Relaxed structures: Pnma Ca2Sn(001) on R-3m RbSmSe2(11-20)

3 cells of Ca2Sn(001) on 2 of RbSmSe2(11-20), with [1-10] along [2-201]; the film is strained by +0.0% and −1.8% in the plane and +0.9% along its normal. The learned potential PET-MAD placed the film on the substrate, for up to three pairs of terminations. DFT then relaxed up to 6 Å on each side of the interface, with the rest of the substrate held and the rest of the film rigid, and the same atoms of each slab alone.

The interface (60 Ca, 18 Rb, 36 Se, 18 Sm and 30 Sn atoms), relaxed in r2SCAN+rVV10:
162
Lattice="-4.9525 7.9088 0 -9.905 -7.9088 0 0 0 56" pbc="T T F"
Rb -9.902 -7.906 7.137
Rb -7.426 0.003 7.137
Se -7.221 -5.394 7.36
Se -10.104 -2.516 7.36
Se -4.745 2.515 7.36
Se -7.628 5.393 7.36
Sm -12.378 -3.952 7.855
Sm -4.949 -3.952 7.855
Sm -8.664 -3.954 9.352
Rb -11.14 -0.001 9.411
Rb -3.712 -0.001 9.411
Sm -6.188 3.955 9.352
Se -11.074 -5.6 9.586
Se -6.258 -2.307 9.583
Se -8.598 2.309 9.586
Se -3.781 5.601 9.583
Se -7.416 -5.472 11.602
Se -9.916 -2.438 11.602
Se -4.939 2.437 11.602
Se -7.44 5.471 11.602
Sm -12.38 -3.953 11.708
Sm -4.951 -3.953 11.708
Rb -14.853 -0.001 11.653
Rb -7.424 -0.001 11.653
Se -11.143 -5.546 13.697
Sm -8.667 -3.954 13.697
Se -6.191 -2.362 13.697
Rb -11.143 0 13.697
Rb -3.714 0 13.697
Se -8.667 2.362 13.697
Sm -6.191 3.954 13.697
Se -3.714 5.546 13.697
Se -7.429 -5.546 15.842
Sm -4.952 -3.954 15.842
Se -9.905 -2.363 15.842
Rb -7.429 0 15.842
Rb 0 0 15.842
Se -4.952 2.362 15.842
Sm -2.476 3.954 15.842
Se -7.429 5.546 15.842
Se -11.143 -5.546 17.986
Sm -8.667 -3.954 17.986
Se -6.191 -2.362 17.986
Rb -11.143 0 17.986
Rb -3.714 0 17.986
Se -8.667 2.362 17.986
Sm -6.191 3.954 17.986
Se -3.714 5.546 17.986
Se -9.961 -2.35 20.042
Sm -9.871 3.963 20.018
Se -7.415 -5.522 20.064
Rb -7.418 -0.057 20.052
Rb -0.088 0.064 20.096
Sm -2.5 3.948 20.099
Se -4.934 2.299 20.23
Se -7.372 5.484 20.266
Se -8.684 2.211 22.058
Sm -8.723 -3.912 22.166
Se -6.096 -2.358 22.161
Rb -11.362 0.121 22.243
Se -3.914 5.693 22.184
Se -11.146 -5.451 22.334
Sm -6.136 3.8 22.402
Rb -3.503 -0.097 22.889
Se -9.737 -2.043 23.924
Sm -10.082 3.694 23.943
Sm -12.245 -3.401 24.169
Rb -7.183 0.056 24.159
Se -7.614 -5.336 24.585
Rb -9.932 -7.749 24.687
Se -4.489 2.663 24.737
Se -7.616 4.49 24.927
Ca -9.157 -3.207 26.462
Ca -5.21 4.827 26.711
Sn -12.181 -1.807 26.974
Ca -4.43 -2.791 27.196
Ca -12.002 1.756 27.316
Sn -7.049 -1.15 27.394
Ca -7.182 2.009 27.42
Ca -2.462 2.349 27.437
Sn -2.177 -0.751 27.685
Ca -9.7 -0.585 28.844
Ca -14.375 -0.39 28.942
Ca -4.736 -0.033 29.067
Sn -9.522 -5.093 29.2
Sn -9.667 2.637 29.269
Sn -4.875 3.01 29.365
Ca -7.102 -2.979 30.012
Ca -12.12 -3.04 30.054
Ca -7.152 5.136 30.151
Ca -2.091 0.976 31.125
Ca -12.073 1.035 31.333
Ca -7.224 1.018 31.256
Sn -9.616 -1.147 31.97
Sn -4.663 -1.147 31.97
Sn -4.663 6.762 31.97
Ca -9.616 -4.361 32.374
Ca -9.616 3.547 32.374
Ca -4.663 3.547 32.374
Ca -12.092 -1.888 33.726
Ca -7.14 -1.888 33.726
Ca -7.14 6.021 33.726
Sn -7.14 -5.102 34.13
Sn -7.14 2.806 34.13
Sn -2.187 2.806 34.13
Ca -9.616 -7.266 34.812
Ca -9.616 0.643 34.812
Ca -4.663 0.643 34.812
Ca -9.616 -3.312 36.099
Ca -4.663 -3.312 36.099
Ca -4.663 4.597 36.099
Sn -12.092 -1.149 36.781
Sn -7.14 -1.149 36.781
Sn -2.187 -1.149 36.781
Ca -12.092 2.066 37.185
Ca -7.139 2.066 37.185
Ca -2.187 2.066 37.185
Ca -14.568 -0.408 38.537
Ca -9.616 -0.408 38.537
Ca -4.663 -0.408 38.537
Sn -9.616 -5.102 38.941
Sn -9.616 2.807 38.941
Sn -4.663 2.807 38.941
Ca -12.092 -2.939 39.624
Ca -7.139 -2.939 39.624
Ca -7.139 4.97 39.624
Ca -12.092 1.015 40.91
Ca -7.139 1.016 40.91
Ca -2.187 1.016 40.91
Sn -9.616 -1.147 41.593
Sn -4.663 -1.147 41.593
Sn -4.663 6.762 41.593
Ca -9.616 -4.361 41.996
Ca -9.616 3.547 41.996
Ca -4.663 3.547 41.996
Ca -12.092 -1.888 43.348
Ca -7.14 -1.888 43.348
Ca -7.14 6.021 43.348
Sn -7.14 -5.102 43.752
Sn -7.14 2.806 43.752
Sn -2.187 2.806 43.752
Ca -9.613 -7.241 44.474
Ca -9.613 0.668 44.474
Ca -4.661 0.668 44.474
Ca -9.615 -3.309 45.7
Ca -4.662 -3.309 45.7
Ca -4.662 4.6 45.7
Sn -12.096 -1.156 46.455
Sn -7.144 -1.156 46.455
Sn -2.191 -1.155 46.455
Ca -12.093 1.973 46.788
Ca -7.14 1.973 46.788
Ca -2.188 1.973 46.788
Ca -14.575 -0.266 48.264
Ca -9.622 -0.266 48.264
Ca -4.67 -0.266 48.264
Sn -9.616 -5.034 48.407
Sn -9.616 2.875 48.407
Sn -4.663 2.875 48.407
Ca -12.092 -3.287 48.97
Ca -7.139 -3.287 48.97
Ca -7.139 4.622 48.97

The strained slab of Pnma Ca2Sn(001) alone (60 Ca and 30 Sn atoms), relaxed in r2SCAN+rVV10:
90
Lattice="-4.9525 7.9088 0 -9.905 -7.9088 0 0 0 35.84" pbc="T T F"
Ca -9.636 -2.928 6.821
Ca -4.684 -2.927 6.822
Ca -4.686 4.982 6.821
Sn -12.113 -1.199 7.349
Sn -7.16 -1.197 7.351
Sn -2.208 -1.195 7.351
Ca -12.113 1.952 7.55
Ca -7.161 1.953 7.551
Ca -2.209 1.956 7.551
Ca -14.588 -0.305 9.011
Ca -9.637 -0.305 9.011
Ca -4.684 -0.303 9.011
Sn -9.635 -5.063 9.315
Sn -9.637 2.845 9.315
Sn -4.685 2.847 9.315
Ca -12.112 -2.922 10.074
Ca -7.159 -2.922 10.074
Ca -7.16 4.987 10.073
Ca -12.111 0.994 11.354
Ca -7.159 0.994 11.353
Ca -2.206 0.994 11.353
Sn -9.636 -1.145 12.026
Sn -4.684 -1.145 12.026
Sn -4.684 6.764 12.026
Ca -9.636 -4.359 12.43
Ca -9.636 3.549 12.43
Ca -4.684 3.549 12.43
Ca -12.113 -1.886 13.781
Ca -7.16 -1.886 13.781
Ca -7.16 6.023 13.781
Sn -7.16 -5.1 14.185
Sn -7.16 2.808 14.185
Sn -2.207 2.809 14.185
Ca -9.636 -7.263 14.868
Ca -9.636 0.645 14.868
Ca -4.684 0.645 14.868
Ca -9.636 -3.309 16.154
Ca -4.683 -3.309 16.154
Ca -4.683 4.599 16.154
Sn -12.112 -1.147 16.837
Sn -7.16 -1.147 16.837
Sn -2.207 -1.147 16.837
Ca -12.112 2.068 17.241
Ca -7.16 2.068 17.241
Ca -2.207 2.068 17.241
Ca -14.588 -0.406 18.593
Ca -9.636 -0.406 18.593
Ca -4.684 -0.406 18.593
Sn -9.636 -5.1 18.996
Sn -9.636 2.809 18.996
Sn -4.684 2.809 18.996
Ca -12.112 -2.937 19.68
Ca -7.16 -2.937 19.68
Ca -7.16 4.972 19.68
Ca -12.112 1.018 20.965
Ca -7.16 1.018 20.965
Ca -2.207 1.018 20.965
Sn -9.636 -1.145 21.648
Sn -4.684 -1.145 21.648
Sn -4.684 6.764 21.648
Ca -9.636 -4.359 22.052
Ca -9.636 3.549 22.052
Ca -4.684 3.549 22.052
Ca -12.113 -1.886 23.404
Ca -7.16 -1.886 23.404
Ca -7.16 6.023 23.404
Sn -7.16 -5.1 23.808
Sn -7.16 2.808 23.808
Sn -2.207 2.809 23.808
Ca -9.634 -7.239 24.529
Ca -9.634 0.67 24.529
Ca -4.681 0.67 24.529
Ca -9.635 -3.307 25.755
Ca -4.683 -3.307 25.755
Ca -4.683 4.602 25.755
Sn -12.117 -1.153 26.51
Sn -7.164 -1.153 26.51
Sn -2.212 -1.153 26.51
Ca -12.113 1.975 26.843
Ca -7.161 1.975 26.843
Ca -2.208 1.975 26.843
Ca -14.595 -0.263 28.319
Ca -9.643 -0.263 28.319
Ca -4.69 -0.264 28.319
Sn -9.636 -5.032 28.463
Sn -9.636 2.877 28.463
Sn -4.683 2.877 28.463
Ca -12.112 -3.285 29.025
Ca -7.16 -3.285 29.025
Ca -7.16 4.624 29.025
